Relaxed surfaces of Ti2Si3Al (Amm2)

Miller indices refer to the conventional cell with roughly a = 3.6 Å, b = 3.6 Å, c = 13.6 Å. A slab's termination, or an adsorbate's site, needn't be the most stable one. Unless it was free, the lattice is the bulk crystal's, which may come from another functional.

A (001) slab with N added as an adsorbate (Al4NSi12Ti8), relaxed in r2SCAN with the first 16 atoms held:
25
Lattice="3.5941 3.6079 0 -3.5941 3.6079 0 0 0 26.4968" pbc="T T F"
Si -1.797 3.608 6.311
Si 1.797 3.608 6.311
Ti 0 1.804 6.566
Ti 0 5.412 6.566
Al 0 0 8.644
Si -1.797 1.804 8.598
Si 1.797 1.804 8.598
Al 0 3.608 8.644
Ti -1.797 3.608 10.706
Ti 1.797 3.608 10.706
Si 0 1.804 11.174
Si 0 5.412 11.174
Si -1.797 1.804 12.823
Si 1.797 1.804 12.823
Ti 0 0 13.309
Ti 0 3.608 13.309
Si -1.797 3.608 15.313
Al 0 1.804 15.404
Si 1.797 3.608 15.353
Al 0 5.412 15.404
Ti 1.797 1.878 17.471
Ti 1.797 5.337 17.471
Si -3.489 3.608 17.8
Si -0.105 3.608 17.8
N -1.797 3.608 18.433

A (001) slab with N added as an adsorbate (Al4NSi12Ti8), relaxed in r2SCAN with the first 16 atoms held:
25
Lattice="3.5941 3.6079 0 -3.5941 3.6079 0 0 0 26.4968" pbc="T T F"
Si 0 0 6.294
Si 0 3.608 6.294
Ti -1.797 1.804 6.557
Ti 1.797 1.804 6.557
Al 0 1.804 8.623
Si -1.797 3.608 8.613
Si 1.797 3.608 8.613
Al 0 5.412 8.623
Ti 0 0 10.687
Ti 0 3.608 10.687
Si -1.797 1.804 11.174
Si 1.797 1.804 11.174
Si 0 1.804 12.823
Si 0 5.412 12.823
Ti -1.797 3.608 13.291
Ti 1.797 3.608 13.291
Si -1.797 1.808 15.329
Al 0 0.006 15.379
Si 1.797 1.809 15.376
Al 0 3.613 15.379
Ti 0.072 1.811 17.455
Ti -0.072 5.419 17.455
Si -1.797 3.505 17.792
Si 1.797 3.726 17.793
N -1.797 1.811 18.438
